Relaxed structures: R-3c NdAlO3(01-12) on P4/nmm BiOCl(001)

1 cell of NdAlO3(01-12) on 2 of BiOCl(001), with [2-1-10] along [110]; the film is strained by +4.3% and +3.6% in the plane and −2.8% along its normal. The learned potential PET-MAD placed the film on the substrate, for up to three pairs of terminations. DFT then relaxed up to 6 Å on each side of the interface, with the rest of the substrate held and the rest of the film rigid, and the same atoms of each slab alone.

The interface (10 Al, 12 Bi, 12 Cl, 10 Nd and 42 O atoms), relaxed in r2SCAN+rVV10:
86
Lattice="3.8929 3.8929 0 -3.8929 3.8929 0 0 0 56" pbc="T T F"
Cl -1.947 3.897 7.597
Cl 1.946 3.897 7.597
Bi -0.005 1.946 8.973
Bi -0.005 5.839 8.973
O -0.001 0.004 10.227
O -1.948 1.949 10.226
O 1.945 1.949 10.226
O -0.001 3.897 10.227
Bi -1.948 3.898 11.476
Bi 1.944 3.897 11.476
Cl 0 1.946 12.815
Cl 0 5.839 12.815
Cl -1.946 3.893 14.99
Cl 1.946 3.893 14.99
Bi 0 1.946 16.321
Bi 0 5.839 16.321
O 0 0 17.579
O -1.946 1.947 17.579
O 1.946 1.946 17.579
O 0 3.893 17.579
Bi -1.946 3.893 18.837
Bi 1.946 3.893 18.837
Cl 0 1.946 20.167
Cl 0 5.839 20.167
Cl -1.946 3.893 22.342
Cl 1.946 3.893 22.342
Bi -0.004 1.969 23.692
Bi 0.011 5.865 23.7
O -0.001 0.022 24.955
O -1.943 1.97 24.951
O 1.945 1.97 24.952
O 0 3.913 24.955
Bi -1.931 3.928 26.173
Bi 1.961 3.91 26.246
Cl 0.071 2.019 27.526
Cl -0.131 5.813 27.605
O 2.028 4.752 29.816
Nd 0.48 3.257 30.198
O -1.547 3.206 31.428
Al 2.329 5.169 31.545
O 0.362 1.252 31.564
O 2.171 3.007 31.918
Al -1.689 4.997 31.888
O 0.217 5.014 31.856
Nd 0.286 6.934 33.4
O 2.347 5.345 33.451
Nd 0.288 3.076 33.582
O -1.86 4.723 33.612
O 2.363 3.109 35.06
O 0.27 4.904 35.213
Al 2.215 5.058 35.335
Al -1.691 5.033 35.382
O 0.255 1.306 35.504
O -1.827 3.093 35.62
Nd 0.278 3.114 37.174
O 2.07 4.768 37.184
O -1.569 5.361 37.172
Nd 0.226 7.014 37.18
O -1.561 3.143 38.738
O 0.248 1.038 38.851
Al -1.71 5.08 38.998
Al 2.183 5.08 38.998
O 0.225 5.229 39.144
O 2.037 3.122 39.26
Nd 0.196 3.151 40.82
O -1.853 4.798 40.824
O 2.295 5.391 40.811
Nd 0.249 7.037 40.814
O 2.302 3.173 42.377
O 0.218 4.961 42.491
Al -1.739 5.11 42.637
Al 2.153 5.109 42.637
O 0.212 1.318 42.782
O -1.854 3.145 42.911
O -1.574 5.369 44.413
Nd 0.187 3.174 44.456
O 2.033 4.875 44.569
Nd 0.215 7.104 44.631
O 0.281 1.25 46.238
O -1.685 3.26 46.188
Al -1.712 5.161 46.16
O 0.12 5.022 46.488
Al 2.008 4.954 46.478
O 2.023 3.069 46.568
Nd -0.061 2.921 47.952
O 2.339 5.351 48.207

The strained slab of R-3c NdAlO3(01-12) alone (10 Al, 10 Nd and 30 O atoms), relaxed in r2SCAN+rVV10:
50
Lattice="3.8929 3.8929 0 -3.8929 3.8929 0 0 0 32" pbc="T T F"
O 2.04 4.823 6.847
Nd 0.528 3.317 7.199
O -1.512 3.254 8.433
O 0.385 1.293 8.564
Al 2.359 5.24 8.551
O 2.191 3.035 8.916
Al -1.672 5.033 8.895
O 0.235 5.048 8.863
Nd 0.297 6.976 10.403
O 2.371 5.381 10.452
Nd 0.31 3.117 10.582
O -1.845 4.758 10.617
O 2.381 3.146 12.059
O 0.29 4.943 12.212
Al 2.235 5.096 12.338
Al -1.672 5.067 12.385
O 0.275 1.341 12.507
O -1.807 3.127 12.623
Nd 0.298 3.149 14.177
O 2.09 4.803 14.187
O -1.548 5.396 14.174
Nd 0.246 7.049 14.183
O -1.541 3.178 15.74
O 0.268 1.073 15.854
Al -1.69 5.114 16
Al 2.204 5.115 16
O 0.245 5.263 16.146
O 2.057 3.157 16.262
Nd 0.216 3.186 17.822
O -1.832 4.833 17.826
O 2.315 5.425 17.814
Nd 0.269 7.071 17.816
O 2.322 3.208 19.38
O 0.238 4.996 19.493
Al -1.719 5.145 19.64
Al 2.173 5.144 19.64
O 0.232 1.353 19.784
O -1.833 3.179 19.913
O -1.554 5.403 21.416
Nd 0.207 3.208 21.459
O 2.053 4.909 21.572
Nd 0.235 7.139 21.634
O 0.301 1.284 23.241
O -1.665 3.294 23.191
Al -1.692 5.195 23.163
Al 2.029 4.988 23.48
O 0.14 5.056 23.49
O 2.043 3.103 23.571
Nd -0.041 2.955 24.954
O 2.359 5.386 25.209
